Relaxed structures from a DFT study of these cases:
- an O vacancy with 2 N in place of 2 O beside it near the interface of amorphous Al2O3 on amorphous InGaZn4O7
- an O vacancy near the interface of amorphous Al2O3 on amorphous InGaZn4O7

They can include metastable forms and reference structures, such as a clean host or a free molecule. Learned potentials proposed many of the starting structures, and made any amorphous part.

A periodic cell (Al52Ga11In11N2O152Zn44, charge +2, net moment 2 μB), relaxed in r2SCAN:
272
Lattice="11 0 0 0 11 0 0 0 25.5228" pbc="T T T"
Zn 3.655 4.416 0.041
O 2.253 0.328 0.067
Al 3.69 1.361 0.079
Zn 0.623 1.335 0.232
O 5.615 3.944 0.167
O 8.622 7.751 0.186
Al 10.767 4.585 0.349
Zn 2.331 6.97 0.356
Zn 10.587 7.911 0.389
Zn 5.154 8.646 0.373
Ga 6.712 0.512 0.52
In 7.611 5.816 0.64
O 7.071 9.741 0.599
O 3.271 8.839 0.795
Zn 8.674 2.337 1.421
O 6.073 7.2 1.435
O 3.046 5.606 1.45
O 4.011 1.899 1.736
O 10.465 1.569 1.849
O 6.927 1.382 2.136
O 7.804 4.014 2.076
O 10.905 4.489 2.14
O 0.903 7.624 2.074
In 7.785 8.458 2.143
In 5.756 3.208 2.272
Zn 4.512 6.539 2.379
Zn 1.39 5.728 2.57
O 8.784 6.636 2.62
Zn 2.381 8.906 2.62
Zn 10.715 10.924 2.845
O 9.547 9.383 3.025
Ga 3.07 0.961 3.054
O 1.688 10.688 3.08
Zn 0.35 2.815 3.176
O 4.928 4.89 3.329
Zn 10.492 7.67 3.487
O 3.807 7.9 3.635
In 8.938 4.846 3.683
O 6.961 9.561 3.699
Zn 6.354 0.603 3.84
O 2.176 2.439 3.82
O 4.432 10.983 3.819
O 5.48 2.497 4.419
Zn 5.235 8.995 4.448
O 1.943 5.463 4.463
In 3.455 3.873 4.596
O 10.196 3.394 4.717
Ga 8.658 9.988 4.673
O 0.945 8.383 4.817
O 10.284 0.17 4.852
Zn 5.739 5.787 4.859
O 9.931 6.338 5.142
Zn 2.62 7.292 5.082
Zn 1.072 10.351 5.188
O 7.55 5.029 5.324
O 7.651 0.405 5.415
O 6.347 7.404 5.625
Zn 4.335 0.621 5.667
In 0.359 4.862 5.777
Zn 9.398 1.582 5.933
O 8.899 8.652 5.946
Ga 8.111 6.868 6.028
O 4.615 4.67 6.095
O 2.47 0.35 6.17
In 6.429 3.27 6.189
O 4.938 9.761 6.24
In 10.795 7.991 6.561
O 1.731 3.626 6.762
O 3.23 7.687 6.872
Zn 6.599 10.713 6.915
Zn 1.456 1.699 6.972
O 5.421 1.442 7.109
O 8.173 2.498 7.167
Zn 5.338 8.106 7.242
Zn 2.915 9.637 7.294
O 0.842 9.539 7.401
O 0.483 6.207 7.522
O 10.671 1.514 7.628
O 8.544 6.809 7.902
Zn 4.564 5.077 7.982
O 6.132 3.981 8.26
Zn 2.264 6.858 8.282
O 6.68 9.483 8.416
Zn 4.131 1.221 8.547
Zn 10.977 10.803 8.54
Zn 9.627 2.863 8.575
Ga 1.83 3.88 8.603
O 5.497 6.713 8.576
Zn 6.873 2.24 8.72
Zn 7.172 5.551 8.887
Zn 10.101 5.721 8.944
O 3.775 10.332 8.929
O 2.54 2.213 9.007
O 3.013 5.165 9.169
O 8.686 4.415 9.439
In 8.2 8.411 9.383
O 0.276 4.038 9.55
O 9.505 10.072 9.666
O 5.603 1.304 9.95
O 2.125 7.806 9.918
Zn 5.59 10.194 9.979
O 8.437 1.942 10.106
O 1.083 0.034 10.18
Zn 5.269 7.324 10.345
O 10.166 7.085 10.383
In 2.729 9.662 10.647
O 7.3 6.889 10.7
Ga 8.472 0.242 10.752
In 1.987 1.764 11.007
Ga 8.258 3.565 11.094
Ga 0.854 7.291 11.1
O 7.235 9.965 11.128
Zn 3.267 5.09 11.193
O 4.635 8.906 11.251
Ga 5.305 2.37 11.402
O 6.46 3.822 11.397
Zn 10.827 10.238 11.394
Zn 0.142 4.396 11.551
O 3.643 3.187 11.717
O 4.688 6.184 11.889
Zn 8.906 6.775 11.878
O 3.083 0.271 11.973
O 1.516 5.765 12.001
O 9.277 4.818 12.074
O 0.773 8.799 12.128
O 0.496 2.601 12.209
O 9.489 0.248 12.303
Zn 6.38 5.514 12.341
O 5.495 1.315 12.94
Zn 4.644 7.888 12.981
Zn 7.488 9.514 12.958
O 8.205 2.525 13.09
Ga 9.977 1.832 13.274
O 8.763 8.02 13.404
Al 3.955 0.479 13.456
Zn 4.128 3.334 13.849
O 2.922 7.531 13.786
Zn 10.744 8.489 13.783
Al 1.851 6.113 13.914
Zn 8.733 4.383 13.953
Zn 1.473 2.548 14.137
O 2.551 4.438 14.147
O 7.208 5.56 14.146
O 6.235 8.345 14.129
O 0.152 6.646 14.197
O 0.206 1.031 14.326
Ga 6.892 1.766 14.289
O 3.208 1.699 14.444
O 4.14 9.967 14.396
O 10.309 3.517 14.457
O 7.083 10.777 14.484
Al 7.694 7.365 14.873
O 1.161 9.491 14.882
Al 2.792 8.835 14.953
N 5.522 2.872 15.238
Al 5.748 9.762 15.27
Al 0.302 10.868 15.585
O 8.049 1.635 15.81
Al 6.155 5.124 15.774
O 4.4 5.421 15.896
O 1.818 6.112 15.904
O 9.66 10.186 15.948
Al 2.716 4.595 16.026
Al 0.098 6.715 16.001
O 9.197 7.5 16.01
Al 10.728 3.673 16.129
Al 8.035 10.882 16.099
O 1.474 3.232 16.164
O 6.636 6.778 16.206
O 5.383 0.118 16.567
O 3.307 8.32 16.563
O 6.94 9.244 16.617
N 7.572 4.197 16.743
O 10.305 5.293 16.687
Al 4.994 1.841 16.844
O 0.907 0.526 17.015
O 0.403 8.138 17.136
Al 9.766 8.812 17.071
O 9.943 2.758 17.332
Al 1.681 1.971 17.444
Al 3.664 6.457 17.376
Al 8.088 2.367 17.495
Al 8.789 5.366 17.627
O 3.421 1.611 17.73
O 3.092 4.688 17.792
Al 6.553 7.531 17.814
O 7.802 0.23 17.879
Al 2.018 8.599 17.853
O 6.19 2.494 18.04
Al 6.198 10.395 18.051
O 5.159 6.518 18.382
O 7.895 6.602 18.535
O 2.579 7.149 18.617
O 9.479 9.438 18.701
O 2.381 10.07 18.751
O 1.206 2.899 18.868
O 5.944 8.865 18.935
Al 3.447 0.449 19.155
O 8.817 1.975 19.236
Al 10.281 3.051 19.155
O 9.307 4.598 19.166
O 5.203 0.243 19.347
Al 9.021 0.198 19.324
Al 2.56 4.138 19.376
Al 5.817 3.118 19.65
O 4.006 3.117 20.019
O 6.555 4.708 20.027
O 1.256 5.257 20.046
O 0.84 8.439 20.042
Al 5.294 5.949 20.057
Al 10.104 8.539 20.079
O 10.762 0.263 20.238
Al 8.268 5.635 20.186
Al 2.156 6.927 20.319
Al 1.312 10.168 20.349
O 9.4 7.037 20.472
Al 5.086 8.688 20.53
O 3.68 5.607 20.625
O 7.814 10.783 20.596
O 2.542 0.475 20.71
Al 6.191 0.408 20.951
O 10.692 3.011 20.956
O 3.369 8.367 20.955
O 5.983 2.143 21.111
O 5.954 7.219 21.122
Al 0.711 4.353 21.433
O 5.364 9.998 21.65
Al 10.848 1.409 21.688
O 9.647 9.218 21.669
Al 4.304 2.685 21.803
O 8.465 5.569 22.043
O 2.329 3.742 22.057
O 1.91 6.641 22.121
Al 9.115 7.313 22.204
O 1.065 10.078 22.297
Al 8.478 10.475 22.253
Al 2.457 0.336 22.52
O 9.323 1.124 22.53
Al 3.394 5.356 22.502
O 4.061 1.169 22.713
Al 3.041 8.101 22.732
O 4.813 4.116 22.788
O 1.176 1.606 22.944
O 6.894 0.367 22.969
O 10.895 4.812 22.958
O 7.712 7.985 22.985
O 4.3 6.872 23.119
Al 6.057 7.262 23.054
Al 9.061 4.584 23.343
O 10.524 7.505 23.286
Al 10.711 9.334 23.346
O 7.648 3.397 23.394
Al 5.134 10.588 23.39
O 3.332 9.883 23.492
Al 7.986 1.678 23.553
Al 0.911 6.361 23.653
Al 1.753 3.256 23.788
O 9.037 9.959 23.915
Al 6.129 4.243 23.977
O 2.383 5.107 24.084
O 5.836 8.896 24.097
O 6.611 5.915 24.181
O 2.027 7.881 24.216
Al 7.774 8.898 24.571
O 3.136 2.744 24.761
Al 2.202 9.593 25.018
O 5.115 0.433 25.093
O 0.494 3.163 25.118
O 9.156 4.741 25.129
O 0.381 9.564 25.057
O 8.076 1.492 25.284
O 0.432 6.15 25.421

A periodic cell (Al52Ga11In11N2O152Zn44), relaxed in r2SCAN:
272
Lattice="11 0 0 0 11 0 0 0 25.5228" pbc="T T T"
O 2.25 0.333 0.043
Zn 3.641 4.415 0.03
Al 3.688 1.366 0.063
Zn 0.621 1.346 0.213
O 5.596 3.932 0.165
O 8.626 7.764 0.184
Al 10.761 4.592 0.323
Zn 2.34 6.963 0.326
Zn 5.149 8.649 0.348
Zn 10.591 7.919 0.386
Ga 6.715 0.519 0.51
In 7.622 5.83 0.638
O 7.076 9.748 0.581
O 3.266 8.841 0.782
Zn 8.669 2.338 1.43
O 3.037 5.612 1.442
O 6.058 7.209 1.425
O 3.998 1.894 1.726
O 10.463 1.566 1.838
O 6.923 1.377 2.132
O 7.793 4.016 2.066
O 10.898 4.489 2.112
O 0.88 7.627 2.08
In 7.773 8.468 2.131
In 5.745 3.209 2.274
Zn 4.502 6.544 2.38
Zn 1.374 5.733 2.556
O 8.746 6.629 2.604
Zn 2.366 8.908 2.604
Zn 10.704 10.923 2.845
Ga 3.05 0.958 3.043
O 9.531 9.384 3.018
O 1.671 10.684 3.059
Zn 0.33 2.823 3.166
O 4.895 4.891 3.327
Zn 10.471 7.67 3.5
O 3.783 7.904 3.629
In 8.908 4.847 3.687
O 6.94 9.572 3.682
O 2.161 2.443 3.793
O 4.409 10.992 3.821
Zn 6.327 0.624 3.854
O 5.517 2.512 4.39
O 1.917 5.463 4.453
Zn 5.235 8.971 4.452
In 3.42 3.869 4.605
O 10.172 3.395 4.696
Ga 8.626 9.991 4.667
O 10.245 0.175 4.846
O 0.899 8.371 4.836
Zn 5.714 5.755 4.872
O 9.91 6.323 5.116
Zn 2.584 7.297 5.073
Zn 1.001 10.329 5.225
O 7.528 5.014 5.332
O 7.625 0.402 5.428
O 6.314 7.391 5.609
Zn 4.278 0.569 5.679
In 0.332 4.848 5.776
O 8.869 8.634 5.91
Zn 9.373 1.556 5.988
Ga 8.075 6.854 6.03
O 4.592 4.64 6.097
O 2.415 0.318 6.16
In 6.41 3.229 6.215
O 4.937 9.742 6.23
In 10.74 7.958 6.588
O 1.705 3.607 6.739
O 3.187 7.687 6.863
Zn 6.569 10.733 6.945
O 5.359 1.436 7.068
Zn 1.454 1.666 7.051
O 8.151 2.477 7.215
Zn 5.327 8.119 7.262
Zn 2.853 9.617 7.299
O 0.769 9.542 7.388
O 0.446 6.178 7.521
O 10.639 1.505 7.653
O 8.557 6.807 7.877
Zn 4.551 5.066 7.986
O 6.122 3.985 8.257
Zn 2.236 6.828 8.27
O 6.676 9.484 8.423
O 5.479 6.699 8.546
Zn 4.13 1.211 8.563
Ga 1.796 3.864 8.591
Zn 10.933 10.79 8.576
Zn 9.625 2.853 8.662
Zn 6.903 2.307 8.824
O 2.472 2.158 8.926
Zn 7.171 5.554 8.928
O 3.75 10.313 8.892
Zn 10.068 5.693 8.997
O 2.982 5.15 9.136
In 8.213 8.413 9.409
O 8.647 4.394 9.502
O 0.257 4.032 9.557
O 9.466 10.093 9.683
O 5.6 1.285 9.934
O 2.018 7.803 9.875
Zn 5.584 10.173 10.004
O 1.045 0.003 10.2
O 8.426 1.956 10.194
O 10.09 7.077 10.408
Zn 5.318 7.261 10.356
O 7.31 6.919 10.627
In 2.708 9.617 10.605
Ga 8.431 0.237 10.792
In 1.966 1.744 10.991
Ga 0.781 7.284 11.098
Ga 8.24 3.579 11.242
Zn 3.223 5.049 11.181
O 4.614 8.854 11.191
O 7.213 9.948 11.177
Ga 5.243 2.334 11.41
O 6.407 3.78 11.386
O 3.564 3.142 11.539
Zn 10.817 10.274 11.485
Zn 0.094 4.391 11.652
O 3.159 0.242 11.838
O 4.645 6.151 11.858
O 1.495 5.776 12.002
Zn 8.789 6.687 11.954
O 0.732 8.778 12.141
O 0.424 2.547 12.152
O 9.273 4.807 12.161
O 9.43 0.237 12.349
Zn 6.178 5.32 12.523
O 5.487 1.294 12.934
Zn 4.694 7.897 12.951
Zn 7.553 9.527 13.025
O 8.179 2.562 13.186
Ga 9.926 1.859 13.304
Al 3.93 0.477 13.375
O 8.778 7.985 13.487
O 2.97 7.575 13.757
Zn 10.736 8.436 13.821
Al 1.956 6.132 13.882
Zn 1.377 2.575 14.109
Zn 4.138 3.251 14.05
O 2.603 4.471 14.138
O 7.186 5.608 14.061
O 6.228 8.357 14.114
O 3.04 1.66 14.238
O 0.112 1.012 14.343
O 0.308 6.665 14.332
O 4.149 10.001 14.337
Ga 6.839 1.798 14.368
O 10.444 3.574 14.434
Zn 8.601 4.227 14.513
O 7.095 10.784 14.537
O 1.158 9.506 14.834
Al 7.6 7.273 14.882
Al 2.805 8.898 14.907
N 5.595 2.989 15.28
Al 5.72 9.773 15.267
Al 0.286 10.851 15.584
Al 6.22 4.901 15.838
O 8.093 1.627 15.866
Al 2.818 4.562 16.043
O 4.463 5.337 15.967
O 2.083 6.183 16.003
O 9.647 10.111 15.954
Al 10.835 3.76 16.124
Al 0.388 6.712 16.11
Al 8.051 10.897 16.141
O 1.57 3.243 16.156
O 6.574 6.675 16.205
O 9.114 7.352 16.203
N 7.938 4.332 16.448
O 5.402 0.169 16.548
O 3.353 8.489 16.525
O 6.775 9.143 16.628
Al 5.084 1.917 16.828
O 10.6 5.35 16.821
O 0.978 0.498 16.983
O 0.471 8.199 17.126
Al 9.777 8.751 17.092
O 10.126 2.747 17.286
Al 1.701 1.976 17.43
Al 8.216 2.665 17.355
Al 8.871 5.599 17.42
Al 3.656 6.402 17.371
O 3.467 1.653 17.711
O 3.109 4.67 17.847
Al 6.508 7.524 17.762
Al 2.11 8.69 17.809
O 7.785 0.032 17.906
O 6.284 2.583 18.007
Al 6.15 10.348 18.016
O 5.134 6.525 18.4
O 7.871 6.646 18.537
O 2.602 7.215 18.589
O 9.565 9.437 18.709
O 2.411 10.12 18.78
O 1.264 2.869 18.904
O 9.317 4.63 19.033
O 5.9 8.859 18.959
O 8.851 1.983 19.093
Al 10.312 3.094 19.089
Al 3.468 0.522 19.151
Al 9.013 0.207 19.255
O 5.222 0.279 19.324
Al 2.588 4.122 19.415
Al 5.885 3.125 19.624
O 4.057 3.093 20.04
O 6.573 4.718 20.034
O 1.265 5.285 20.022
Al 8.299 5.646 20.073
Al 5.311 5.952 20.052
O 0.877 8.459 20.091
Al 10.145 8.549 20.091
O 10.785 0.284 20.247
Al 2.158 6.957 20.288
Al 1.335 10.2 20.347
O 9.457 7.031 20.454
Al 5.088 8.684 20.536
O 3.692 5.599 20.624
O 7.862 10.824 20.598
O 2.57 0.502 20.726
Al 6.22 0.399 20.88
O 10.658 3.055 20.923
O 3.382 8.371 20.967
O 6.054 2.136 21.1
O 5.946 7.22 21.146
Al 0.683 4.397 21.401
O 5.392 10.017 21.633
Al 10.849 1.454 21.654
O 9.654 9.224 21.672
Al 4.402 2.661 21.791
O 2.287 3.787 22.036
O 8.464 5.569 21.994
O 1.915 6.647 22.11
Al 9.117 7.302 22.175
Al 8.509 10.509 22.245
O 1.086 10.088 22.319
Al 2.469 0.354 22.52
O 9.344 1.158 22.54
Al 3.383 5.353 22.479
O 4.09 1.177 22.723
Al 3.047 8.098 22.725
O 4.812 4.104 22.792
O 1.18 1.629 22.92
O 10.881 4.833 22.947
O 6.921 0.364 22.997
Al 6.061 7.254 23.045
O 7.727 7.963 22.992
O 4.298 6.862 23.134
Al 9.043 4.604 23.312
O 10.522 7.508 23.276
Al 10.719 9.334 23.334
O 7.64 3.405 23.396
Al 5.157 10.601 23.37
O 3.353 9.889 23.489
Al 7.995 1.69 23.555
Al 0.906 6.368 23.634
Al 1.745 3.268 23.754
O 9.051 9.968 23.909
Al 6.123 4.243 23.984
O 2.381 5.114 24.081
O 5.846 8.897 24.082
O 6.611 5.911 24.188
O 2.025 7.89 24.204
Al 7.784 8.905 24.551
O 3.116 2.746 24.751
Al 2.203 9.599 24.998
O 5.117 0.438 25.09
O 0.484 3.169 25.092
O 9.152 4.759 25.106
O 0.383 9.563 25.056
O 8.083 1.507 25.288
O 0.434 6.159 25.41

A periodic cell (Al52Ga11In11N2O152Zn44, charge -1, net moment 1 μB), relaxed in r2SCAN:
272
Lattice="11 0 0 0 11 0 0 0 25.5228" pbc="T T T"
Al 3.629 1.351 0.02
Zn 3.578 4.388 0.062
Zn 0.555 1.327 0.211
O 5.519 3.873 0.159
O 8.569 7.758 0.168
Al 10.688 4.575 0.346
Zn 2.24 6.963 0.36
Zn 5.083 8.632 0.367
Ga 6.643 0.498 0.516
Zn 10.513 7.896 0.466
O 7.015 9.729 0.569
In 7.566 5.811 0.666
O 3.197 8.842 0.765
Zn 8.591 2.312 1.433
O 2.977 5.603 1.43
O 5.982 7.201 1.417
O 3.94 1.867 1.677
O 10.391 1.542 1.799
O 7.719 3.983 2.046
O 6.861 1.352 2.122
O 10.841 4.466 2.124
O 0.838 7.6 2.084
In 7.708 8.441 2.131
In 5.673 3.189 2.295
Zn 4.447 6.51 2.396
O 8.642 6.572 2.534
Zn 1.335 5.687 2.575
Zn 2.34 8.892 2.595
Zn 10.619 10.884 2.763
Ga 3.009 0.959 3.01
O 9.494 9.322 2.981
O 1.616 10.675 2.972
Zn 0.269 2.774 3.161
O 4.811 4.863 3.337
Zn 10.447 7.645 3.533
O 3.748 7.909 3.604
In 8.844 4.816 3.665
O 6.911 9.574 3.671
O 2.109 2.423 3.757
O 4.35 10.981 3.789
Zn 6.278 0.625 3.862
O 5.506 2.491 4.373
O 1.884 5.476 4.449
Zn 5.208 8.954 4.445
Ga 8.601 9.99 4.644
O 10.094 3.337 4.68
In 3.334 3.836 4.702
O 10.225 0.148 4.773
Zn 5.677 5.739 4.852
O 0.869 8.393 4.851
O 9.853 6.33 5.036
Zn 1.022 10.348 5.011
Zn 2.553 7.3 5.058
O 7.497 5.011 5.321
O 7.629 0.426 5.389
O 6.274 7.382 5.602
Zn 4.21 0.55 5.659
In 0.276 4.816 5.721
Zn 9.356 1.584 5.91
O 8.832 8.648 5.904
Ga 8.043 6.848 5.999
O 2.345 0.204 6.116
O 4.621 4.617 6.099
In 6.401 3.227 6.214
O 4.95 9.77 6.191
O 1.742 3.523 6.555
In 10.701 8.001 6.604
O 3.217 7.717 6.811
Zn 6.541 10.807 6.9
O 5.317 1.466 6.994
Zn 1.43 1.605 6.987
O 8.148 2.468 7.212
Zn 5.27 8.138 7.25
Zn 2.812 9.611 7.323
O 0.421 6.154 7.397
O 10.611 1.436 7.563
O 0.821 9.326 7.671
O 8.521 6.832 7.856
Zn 4.63 5.129 7.975
Zn 2.177 6.806 8.137
O 6.181 4.04 8.275
Ga 1.931 3.82 8.419
O 6.548 9.599 8.404
Zn 10.909 10.771 8.528
Zn 4.23 1.232 8.566
Zn 9.678 2.832 8.607
O 5.505 6.794 8.639
O 2.504 2.085 8.768
Zn 7.011 2.399 8.868
O 2.978 5.176 8.884
Zn 10.116 5.669 8.875
O 3.754 10.349 8.893
Zn 7.195 5.576 8.998
In 7.979 8.444 9.271
O 0.359 3.894 9.381
O 8.736 4.403 9.478
O 9.369 10.03 9.603
O 5.693 1.369 9.926
O 2.563 7.631 9.86
Zn 5.542 10.199 10.082
O 0.959 0.019 10.174
O 8.536 2.01 10.233
O 10.623 7.039 10.153
Zn 4.554 7.186 10.256
O 7.511 6.878 10.628
In 2.66 9.671 10.568
Ga 8.447 0.268 10.755
In 2.019 1.74 10.832
Ga 1.225 7.152 11.023
Zn 10.657 9.848 11.205
O 7.162 10.092 11.224
O 3.64 3.125 11.301
Ga 8.425 3.648 11.312
Zn 0.387 4.384 11.294
O 4.576 8.895 11.264
Ga 5.366 2.467 11.386
O 6.598 3.888 11.525
Zn 9.224 6.982 11.538
O 3.129 0.272 11.798
O 9.638 5.005 11.875
O 1.132 8.778 11.889
O 4.796 6.185 11.974
O 1.613 5.721 12.129
O 9.642 0.248 12.178
O 0.692 2.667 12.178
Zn 3.498 4.789 12.205
Zn 6.661 5.804 12.192
O 9.376 8.573 12.628
O 5.457 1.383 12.902
Ga 10.211 1.772 12.982
Zn 4.696 7.917 12.992
Zn 7.733 9.578 13.02
O 8.675 2.804 13.175
Al 3.972 0.389 13.278
Zn 0.052 8.756 13.581
Zn 9.735 5.562 13.715
O 7.836 6.021 13.775
O 2.919 7.52 13.886
Al 1.884 6.082 14.036
Zn 1.737 2.628 14.133
O 2.797 4.501 14.069
O 6.372 8.331 14.09
O 0.16 6.873 14.179
O 4.244 9.903 14.288
O 0.178 1.374 14.437
O 3.241 1.492 14.364
Zn 4.993 2.476 14.36
O 7.259 10.628 14.632
O 1.28 9.736 14.735
O 10.395 4.109 14.796
Al 2.843 8.92 14.929
Ga 8.684 3.383 15.031
Al 7.545 7.292 14.983
Al 5.809 9.799 15.241
Al 0.411 0.074 15.545
O 9.096 7.791 15.847
O 1.508 5.81 15.875
O 9.782 10.379 15.907
Al 8.205 0.143 15.977
O 8.398 1.825 15.98
N 4.929 3.337 15.976
Al 3.27 4.337 15.965
O 4.341 5.804 15.98
Al 0.011 6.919 15.989
O 1.835 3.245 16.1
Al 5.958 4.901 16.218
Al 0.348 4.334 16.304
O 6.728 6.508 16.298
O 5.372 0.224 16.536
N 7.736 4.162 16.573
O 3.164 8.383 16.563
O 6.337 8.943 16.716
O 10.264 5.691 16.954
O 0.389 8.328 17.013
Al 9.757 9 16.975
O 0.967 0.552 17.058
Al 4.874 1.849 17.089
O 10.732 3.102 17.37
Al 1.498 2.129 17.491
Al 3.558 6.468 17.451
Al 7.929 2.53 17.567
Al 8.68 5.376 17.603
O 7.748 10.979 17.733
Al 6.44 7.509 17.837
Al 1.957 8.681 17.829
O 3.305 1.617 17.868
O 3.128 4.718 17.86
Al 6.075 10.282 17.968
O 6.238 2.425 18.239
O 5.062 6.545 18.464
O 7.777 6.562 18.594
O 2.428 7.193 18.609
O 9.497 9.417 18.671
O 2.274 10.056 18.839
O 9.028 1.896 18.852
O 1.366 2.838 19.147
Al 10.395 3.119 19.109
O 9.135 4.48 19.131
O 5.984 8.855 19.096
Al 9.001 0.148 19.197
Al 3.309 0.456 19.2
O 5.096 0.203 19.298
Al 2.602 4.155 19.457
Al 5.787 3.11 19.786
O 1.175 5.27 20.039
O 4.02 3.114 20.114
O 6.485 4.701 20.096
Al 5.225 5.939 20.117
O 0.758 8.416 20.129
Al 10.03 8.487 20.06
Al 8.209 5.596 20.177
O 10.701 0.247 20.261
Al 2.035 6.944 20.322
Al 1.224 10.152 20.409
O 9.385 6.961 20.462
O 7.799 10.902 20.527
O 3.596 5.575 20.63
Al 5.039 8.655 20.579
O 2.48 0.427 20.793
Al 6.118 0.357 20.832
O 10.558 3.03 20.947
O 3.318 8.329 20.973
O 5.946 2.069 21.191
O 5.872 7.18 21.202
Al 0.641 4.338 21.413
O 9.501 9.178 21.614
O 5.319 10.005 21.644
Al 10.775 1.424 21.668
Al 4.256 2.64 21.869
O 8.388 5.548 22.037
O 2.25 3.745 22.058
O 1.846 6.623 22.126
Al 9.04 7.298 22.184
Al 8.429 10.505 22.209
O 0.958 10.07 22.357
O 9.259 1.142 22.524
Al 3.309 5.333 22.521
Al 2.369 0.32 22.582
Al 2.982 8.066 22.744
O 3.981 1.147 22.781
O 4.746 4.096 22.81
O 1.088 1.621 22.93
O 10.825 4.795 22.945
O 6.868 0.305 23
O 7.649 7.93 23.015
Al 5.988 7.223 23.1
O 4.222 6.83 23.157
Al 8.988 4.566 23.336
O 10.455 7.493 23.252
O 7.572 3.376 23.39
Al 10.636 9.304 23.384
Al 5.091 10.567 23.381
O 3.273 9.838 23.471
Al 7.915 1.656 23.557
Al 0.829 6.349 23.651
Al 1.658 3.268 23.782
O 8.989 9.948 23.877
Al 6.059 4.213 24.008
O 2.292 5.097 24.09
O 5.761 8.869 24.084
O 6.538 5.88 24.216
O 1.942 7.864 24.21
Al 7.723 8.896 24.554
O 3.047 2.746 24.739
Al 2.124 9.57 24.998
O 5.055 0.403 25.077
O 0.411 3.158 25.105
O 9.087 4.73 25.112
O 0.305 9.528 25.092
O 8.015 1.475 25.279
O 0.343 6.145 25.413
O 2.179 0.328 25.46
